Relaxed structures: P63mc MoN(11-20) on P63/mmc MoS2(0001)

1 cell of MoN(11-20) on 6 of MoS2(0001), with [0001] along [1-100]; the film is strained by −2.5% and −4.1% in the plane and +3.5% along its normal. The learned potential PET-MAD placed the film on the substrate, for up to three pairs of terminations. DFT then relaxed up to 6 Å on each side of the interface, with the rest of the substrate held and the rest of the film rigid, and the same atoms of each slab alone.

The strained slab of P63mc MoN(11-20) alone (40 Mo and 40 N atoms), relaxed in r2SCAN+rVV10:
80
Lattice="0 5.4989 0 -9.5243 0 0 0 0 26.88" pbc="T T F"
N -7.069 0.488 6.798
N -2.307 0.545 6.796
N -4.035 3.238 6.802
N -8.796 3.295 6.805
Mo -5.521 1.893 7.027
Mo -0.821 1.887 7.031
Mo -5.581 4.646 7.031
Mo -0.761 4.639 7.029
Mo -7.93 1.892 7.976
Mo -3.169 4.642 7.977
N -4.753 0.48 8.32
N -9.512 0.555 8.318
Mo -3.168 1.893 8.303
N -6.349 3.227 8.319
N -1.588 3.306 8.32
Mo -7.929 4.64 8.302
N -2.414 0.398 9.692
N -7.178 0.635 9.695
N -8.685 3.147 9.692
N -3.924 3.385 9.69
Mo -5.483 1.894 9.761
Mo -0.857 1.889 9.76
Mo -5.622 4.643 9.762
Mo -0.716 4.639 9.757
Mo -3.169 1.894 11.015
Mo -7.934 4.639 11.019
N -4.812 0.516 11.22
N -0.054 0.517 11.224
N -6.284 3.27 11.221
N -1.522 3.267 11.216
Mo -7.927 1.888 11.329
Mo -3.164 4.645 11.322
N -7.173 0.369 12.684
N -2.427 0.666 12.685
Mo -5.663 1.876 12.68
Mo -0.694 1.911 12.687
N -3.916 3.118 12.685
N -8.692 3.407 12.686
Mo -5.427 4.621 12.685
Mo -0.915 4.66 12.683
Mo -7.93 1.888 14.008
Mo -3.172 4.641 14.013
N -4.811 0.517 14.175
N -0.047 0.513 14.161
N -6.301 3.271 14.17
N -1.54 3.275 14.168
Mo -3.167 1.889 14.327
Mo -7.93 4.641 14.322
N -2.424 0.399 15.623
N -7.188 0.634 15.619
Mo -0.893 1.871 15.608
N -8.687 3.138 15.634
N -3.926 3.395 15.637
Mo -5.656 4.66 15.617
Mo -5.487 1.914 15.737
Mo -0.72 4.619 15.735
Mo -3.179 1.881 16.987
Mo -7.941 4.652 16.987
N -0.035 0.584 17.148
N -4.796 0.454 17.153
Mo -7.874 1.899 17.158
N -1.513 3.206 17.168
N -6.277 3.326 17.17
Mo -3.111 4.632 17.161
N -7.144 0.448 18.535
N -2.382 0.588 18.536
Mo -5.561 1.891 18.593
N -3.931 3.241 18.551
N -8.695 3.289 18.553
Mo -0.798 4.645 18.586
Mo -0.769 1.901 18.831
Mo -5.528 4.634 18.82
Mo -7.884 1.876 19.815
Mo -3.13 4.663 19.813
Mo -3.163 1.909 19.889
Mo -7.925 4.63 19.882
N -9.418 0.484 20.057
N -4.657 0.549 20.062
N -6.408 3.233 20.086
N -1.646 3.297 20.082

The interface (64 Mo, 40 N and 48 S atoms), relaxed in r2SCAN+rVV10:
152
Lattice="0 5.4989 0 -9.5243 0 0 0 0 50.4" pbc="T T F"
S -7.938 0.918 6.608
S -4.763 0.918 6.608
S -1.589 0.918 6.608
S -6.351 3.667 6.608
S -3.176 3.667 6.608
S -0.001 3.667 6.608
Mo -6.352 1.833 8.164
Mo -3.177 1.833 8.164
Mo -0.002 1.833 8.164
Mo -7.939 4.583 8.164
Mo -4.764 4.583 8.164
Mo -1.59 4.583 8.164
S -7.939 0.918 9.72
S -4.764 0.918 9.72
S -1.589 0.918 9.72
S -6.352 3.668 9.72
S -3.177 3.668 9.72
S -0.002 3.668 9.72
S -6.349 1.833 12.77
S -3.175 1.833 12.77
S 0 1.833 12.77
S -7.937 4.582 12.77
S -4.762 4.582 12.77
S -1.587 4.582 12.77
Mo -7.937 0.916 14.325
Mo -4.762 0.916 14.325
Mo -1.587 0.916 14.325
Mo -6.349 3.666 14.325
Mo -3.175 3.666 14.325
Mo 0 3.666 14.325
S -6.349 1.833 15.881
S -3.175 1.833 15.881
S 0 1.833 15.881
S -7.937 4.582 15.881
S -4.762 4.582 15.881
S -1.587 4.582 15.881
S -7.937 0.916 18.971
S -4.762 0.916 18.971
S -1.587 0.916 18.971
S -6.349 3.666 18.971
S -3.175 3.666 18.971
S 0 3.666 18.971
Mo -6.349 1.833 20.526
Mo -3.175 1.833 20.526
Mo 0 1.833 20.526
Mo -7.937 4.582 20.526
Mo -4.762 4.582 20.526
Mo -1.587 4.582 20.526
S -7.937 0.916 22.082
S -4.762 0.916 22.082
S -1.587 0.916 22.082
S -6.349 3.666 22.082
S -3.175 3.666 22.082
S 0 3.666 22.082
S -3.231 1.849 25.129
S -6.395 1.889 25.117
S -0.054 1.902 25.103
S -7.998 4.637 25.13
S -4.815 4.642 25.095
S -1.633 4.601 25.125
Mo -4.826 0.945 26.686
Mo -1.616 0.941 26.658
Mo -8 0.995 26.653
Mo -6.384 3.732 26.654
Mo -3.247 3.698 26.655
Mo -0.058 3.703 26.702
S -3.176 1.834 28.24
S -6.443 1.934 28.249
S -0.058 1.87 28.218
S -4.806 4.62 28.213
S -1.701 4.584 28.254
S -7.952 4.698 28.255
Mo -2.64 1.918 30.615
Mo -7.249 4.576 30.602
Mo -7.178 1.817 30.749
N -4.028 3.331 30.743
Mo -2.336 4.674 30.717
N -5.673 0.389 30.751
N -0.916 0.606 30.756
N -8.767 3.188 30.755
Mo -4.853 1.833 31.88
Mo -0.121 4.607 31.876
N -7.967 0.379 32.071
N -3.212 0.506 32.073
Mo -9.514 1.853 32.103
N -1.693 3.122 32.061
N -6.457 3.264 32.105
Mo -4.815 4.583 32.141
Mo -2.464 4.571 33.413
Mo -7.282 1.861 33.454
N -8.858 3.306 33.544
N -0.812 0.399 33.557
N -5.578 0.554 33.552
N -4.077 3.155 33.551
Mo -2.424 1.824 33.668
Mo -7.172 4.615 33.667
Mo -0.116 1.848 34.943
N -3.172 0.341 35.02
N -7.939 0.584 35.037
N -6.446 3.089 35.025
N -1.685 3.334 35.029
Mo -4.896 4.592 34.961
Mo -4.706 1.835 35.074
Mo -9.501 4.6 35.096
Mo -2.437 1.844 36.333
Mo -7.195 4.59 36.327
N -5.567 0.474 36.489
N -0.805 0.478 36.488
N -8.837 3.215 36.481
N -4.076 3.219 36.495
Mo -7.195 1.845 36.641
Mo -2.432 4.591 36.646
N -7.943 0.321 37.972
N -3.195 0.61 37.974
Mo -9.455 1.824 37.972
Mo -4.942 1.863 37.97
N -1.676 3.071 37.972
N -6.454 3.367 37.972
Mo -4.721 4.613 37.974
Mo -0.166 4.578 37.968
Mo -7.202 1.844 39.323
Mo -2.44 4.59 39.317
N -5.566 0.469 39.449
N -0.8 0.473 39.443
N -8.838 3.225 39.444
N -4.078 3.211 39.445
Mo -2.437 1.842 39.62
Mo -7.2 4.592 39.621
Mo -4.737 1.829 40.905
Mo -0.14 1.857 40.9
Mo -9.502 4.608 40.9
Mo -4.904 4.579 40.899
N -3.182 0.341 40.956
N -7.944 0.597 40.956
N -6.457 3.092 40.959
N -1.696 3.344 40.954
Mo -2.442 1.843 42.318
Mo -7.202 4.594 42.321
N -0.846 0.432 42.352
N -5.607 0.504 42.354
N -8.797 3.18 42.351
N -4.034 3.258 42.351
Mo -7.2 1.844 42.679
Mo -2.439 4.594 42.681
Mo -0.079 1.819 43.641
Mo -4.8 1.877 43.642
Mo -4.837 4.625 43.646
Mo -0.033 4.566 43.642
N -8.072 0.411 43.863
N -3.308 0.522 43.862
N -1.567 3.162 43.859
N -6.331 3.274 43.858

The strained slab of P63mc MoN(11-20) alone (40 Mo and 40 N atoms), relaxed in r2SCAN+rVV10:
80
Lattice="0 5.4989 0 -9.5243 0 0 0 0 26.88" pbc="T T F"
N -5.727 0.499 6.822
N -0.967 0.523 6.824
N -8.777 3.247 6.83
N -4.016 3.274 6.829
Mo -2.428 1.871 6.975
Mo -7.178 4.649 6.974
Mo -7.321 1.897 7.09
Mo -2.556 4.622 7.09
Mo -4.871 1.884 8.016
Mo -0.113 4.633 8.015
Mo -0.089 1.888 8.316
N -1.703 3.231 8.34
N -6.466 3.283 8.342
Mo -4.855 4.629 8.318
N -8.029 0.408 8.35
N -3.268 0.606 8.353
N -0.869 0.443 9.734
N -5.632 0.577 9.736
Mo -7.287 1.892 9.697
N -4.122 3.186 9.722
N -8.884 3.334 9.721
Mo -2.519 4.625 9.696
Mo -2.478 1.867 9.903
Mo -7.239 4.65 9.904
Mo -0.16 1.889 11.126
Mo -4.922 4.629 11.132
N -6.484 3.134 11.249
N -3.218 0.392 11.258
N -7.982 0.623 11.258
Mo -4.763 1.88 11.29
N -1.725 3.379 11.251
Mo -0.01 4.639 11.292
Mo -7.237 4.63 12.55
Mo -2.479 1.884 12.555
N -5.609 0.514 12.712
N -0.848 0.518 12.71
N -8.879 3.254 12.703
N -4.118 3.259 12.717
Mo -7.237 1.884 12.864
Mo -2.474 4.63 12.869
N -7.985 0.361 14.195
N -3.237 0.649 14.196
Mo -9.497 1.864 14.195
Mo -4.984 1.903 14.193
N -1.718 3.111 14.194
N -6.496 3.407 14.195
Mo -0.208 4.617 14.19
Mo -4.763 4.653 14.196
Mo -7.244 1.884 15.545
Mo -2.482 4.63 15.54
N -5.608 0.509 15.671
N -0.842 0.513 15.665
N -8.88 3.265 15.666
N -4.12 3.251 15.667
Mo -2.479 1.882 15.842
Mo -7.242 4.632 15.843
Mo -4.779 1.869 17.128
Mo -0.182 1.897 17.123
Mo -4.946 4.619 17.122
Mo -0.02 4.648 17.123
N -3.224 0.381 17.179
N -7.986 0.637 17.178
N -6.5 3.132 17.182
N -1.738 3.384 17.177
Mo -2.484 1.883 18.541
Mo -7.244 4.634 18.544
N -5.649 0.544 18.576
N -0.888 0.472 18.574
N -8.839 3.22 18.573
N -4.076 3.298 18.573
Mo -7.242 1.884 18.901
Mo -2.481 4.634 18.903
Mo -4.842 1.917 19.864
Mo -0.121 1.859 19.863
Mo -0.075 4.606 19.865
Mo -4.879 4.664 19.868
N -8.114 0.451 20.086
N -3.35 0.562 20.084
N -1.609 3.202 20.082
N -6.373 3.314 20.081

The interface (64 Mo, 40 N and 48 S atoms), relaxed in r2SCAN+rVV10:
152
Lattice="0 5.4989 0 -9.5243 0 0 0 0 51.84" pbc="T T F"
S -7.938 0.918 6.697
S -4.763 0.918 6.697
S -1.589 0.918 6.697
S -6.351 3.667 6.697
S -3.176 3.667 6.697
S -0.001 3.667 6.697
Mo -6.352 1.833 8.252
Mo -3.177 1.833 8.252
Mo -0.002 1.833 8.252
Mo -7.939 4.583 8.252
Mo -4.764 4.583 8.252
Mo -1.59 4.583 8.252
S -7.939 0.918 9.808
S -4.764 0.918 9.808
S -1.589 0.918 9.808
S -6.352 3.668 9.808
S -3.177 3.668 9.808
S -0.002 3.668 9.808
S -6.349 1.833 12.858
S -3.175 1.833 12.858
S 0 1.833 12.858
S -7.937 4.582 12.858
S -4.762 4.582 12.858
S -1.587 4.582 12.858
Mo -7.937 0.916 14.414
Mo -4.762 0.916 14.414
Mo -1.587 0.916 14.414
Mo -6.349 3.666 14.414
Mo -3.175 3.666 14.414
Mo 0 3.666 14.414
S -6.349 1.833 15.969
S -3.175 1.833 15.969
S 0 1.833 15.969
S -7.937 4.582 15.969
S -4.762 4.582 15.969
S -1.587 4.582 15.969
S -7.937 0.916 19.059
S -4.762 0.916 19.059
S -1.587 0.916 19.059
S -6.349 3.666 19.059
S -3.175 3.666 19.059
S 0 3.666 19.059
Mo -6.349 1.833 20.615
Mo -3.175 1.833 20.615
Mo 0 1.833 20.615
Mo -7.937 4.582 20.615
Mo -4.762 4.582 20.615
Mo -1.587 4.582 20.615
S -7.937 0.916 22.17
S -4.762 0.916 22.17
S -1.587 0.916 22.17
S -6.349 3.666 22.17
S -3.175 3.666 22.17
S 0 3.666 22.17
S -6.352 1.811 25.217
S -3.17 1.823 25.223
S -0.029 1.824 25.205
S -7.941 4.56 25.21
S -4.737 4.572 25.202
S -1.593 4.572 25.225
Mo -6.33 3.659 26.749
Mo -7.967 0.902 26.75
Mo -4.756 0.893 26.766
Mo -1.595 0.903 26.784
Mo -0.004 3.644 26.771
Mo -3.172 3.652 26.783
S -6.394 1.797 28.324
S -3.188 1.814 28.349
S -0.016 1.832 28.32
S -7.899 4.546 28.323
S -4.754 4.583 28.313
S -1.578 4.563 28.349
Mo -6.899 1.934 30.693
Mo -7.283 4.682 30.745
N -8.669 0.63 30.869
N -5.562 3.381 30.869
N -6.323 0.463 32.101
N -7.936 3.152 32.089
Mo -9.414 4.687 32.095
Mo -4.817 1.936 32.166
N -1.584 0.398 32.257
Mo -0.074 1.857 32.293
N -3.175 3.249 32.282
Mo -4.722 4.599 32.295
Mo -2.316 1.887 33.394
Mo -7.155 4.611 33.448
N -3.996 0.575 33.625
N -0.741 3.308 33.624
N -8.757 0.443 33.659
Mo -7.142 1.872 33.665
N -5.523 3.245 33.664
Mo -2.412 4.637 33.73
N -6.398 0.372 35.067
N -1.641 0.624 35.095
Mo -9.476 1.882 35.057
Mo -4.862 1.867 35.125
N -3.135 3.109 35.092
N -7.903 3.363 35.073
Mo -4.67 4.628 35.075
Mo -0.091 4.632 35.14
Mo -7.148 1.873 36.367
Mo -2.388 4.623 36.392
N -8.786 0.498 36.552
N -4.025 0.502 36.566
N -5.516 3.256 36.561
N -0.754 3.26 36.559
Mo -2.381 1.874 36.718
Mo -7.144 4.627 36.713
N -1.625 0.354 38.043
N -6.403 0.651 38.044
Mo -4.67 1.896 38.045
Mo -0.115 1.861 38.039
N -7.892 3.103 38.044
N -3.144 3.392 38.045
Mo -9.404 4.606 38.044
Mo -4.891 4.645 38.042
Mo -2.382 1.873 39.367
Mo -7.148 4.626 39.372
N -8.787 0.502 39.534
N -4.024 0.498 39.52
N -5.516 3.26 39.527
N -0.753 3.256 39.529
Mo -7.143 1.874 39.685
Mo -2.382 4.627 39.681
N -6.391 0.38 41.001
N -1.647 0.641 41.002
Mo -9.46 1.903 41.003
Mo -4.84 1.853 40.993
N -3.125 3.111 41.003
N -7.904 3.375 40.998
Mo -4.651 4.621 41.002
Mo -0.12 4.633 41.002
Mo -2.388 4.626 42.334
N -8.758 0.48 42.441
Mo -7.15 1.878 42.401
N -5.537 3.273 42.435
N -3.99 0.511 42.511
N -0.781 3.249 42.515
Mo -7.148 4.625 42.531
Mo -2.38 1.878 42.75
N -1.566 0.424 43.823
Mo -9.512 1.794 43.832
Mo -4.789 1.963 43.834
N -3.206 3.326 43.823
N -6.352 0.535 43.898
N -7.945 3.212 43.902
Mo -4.831 4.568 43.875
Mo -9.467 4.689 43.884
Mo -7.162 4.638 45.147
Mo -7.127 1.885 45.207
N -8.691 0.516 45.327
N -5.607 3.25 45.325

The strained slab of P63mc MoN(11-20) alone (40 Mo and 40 N atoms), relaxed in r2SCAN+rVV10:
80
Lattice="0 5.4989 0 -9.5243 0 0 0 0 28" pbc="T T F"
N -5.559 3.3 6.717
N -8.682 0.569 6.761
Mo -6.904 1.917 6.782
Mo -7.241 4.704 6.821
N -7.98 3.142 8.036
N -6.311 0.468 8.107
Mo -9.441 4.667 8.053
N -1.595 0.391 8.22
Mo -0.082 1.837 8.229
Mo -4.779 1.918 8.166
Mo -4.775 4.566 8.194
N -3.177 3.247 8.26
Mo -2.319 1.863 9.373
Mo -7.179 4.586 9.425
N -8.764 0.431 9.611
N -3.984 0.52 9.563
Mo -7.15 1.856 9.588
N -5.535 3.246 9.623
N -0.741 3.285 9.57
Mo -2.388 4.611 9.713
N -6.401 0.348 11.013
Mo -9.474 1.857 11.004
N -7.91 3.344 11.034
Mo -4.661 4.608 11.023
N -1.646 0.609 11.062
Mo -4.869 1.845 11.064
N -3.134 3.092 11.057
Mo -0.102 4.61 11.087
Mo -7.146 1.851 12.332
Mo -2.401 4.603 12.358
N -8.787 0.478 12.507
N -4.026 0.483 12.521
N -5.517 3.237 12.516
N -0.756 3.241 12.514
Mo -2.383 1.854 12.673
Mo -7.146 4.607 12.668
N -1.626 0.335 13.998
N -6.404 0.631 13.999
Mo -0.117 1.841 13.994
Mo -4.672 1.877 14.001
N -7.894 3.084 13.999
N -3.145 3.372 14
Mo -9.405 4.587 13.999
Mo -4.893 4.626 13.997
Mo -2.384 1.854 15.322
Mo -7.149 4.607 15.327
N -8.789 0.483 15.489
N -4.025 0.478 15.475
N -5.518 3.241 15.482
N -0.755 3.237 15.484
Mo -7.145 1.854 15.64
Mo -2.383 4.607 15.636
Mo -4.841 1.834 16.948
N -6.393 0.36 16.956
N -1.649 0.622 16.957
Mo -9.462 1.884 16.958
N -3.126 3.092 16.958
N -7.906 3.356 16.953
Mo -4.652 4.602 16.956
Mo -0.121 4.613 16.957
Mo -2.389 4.607 18.289
N -8.76 0.461 18.396
Mo -7.151 1.859 18.356
N -5.539 3.254 18.39
N -3.991 0.492 18.465
N -0.782 3.23 18.47
Mo -7.149 4.605 18.486
Mo -2.382 1.858 18.705
N -1.568 0.405 19.778
Mo -9.513 1.774 19.787
Mo -4.791 1.944 19.789
N -3.208 3.306 19.778
Mo -4.833 4.548 19.83
Mo -9.468 4.67 19.839
N -6.354 0.515 19.852
N -7.947 3.192 19.857
Mo -7.163 4.619 21.102
Mo -7.129 1.866 21.162
N -8.693 0.496 21.282
N -5.608 3.231 21.28
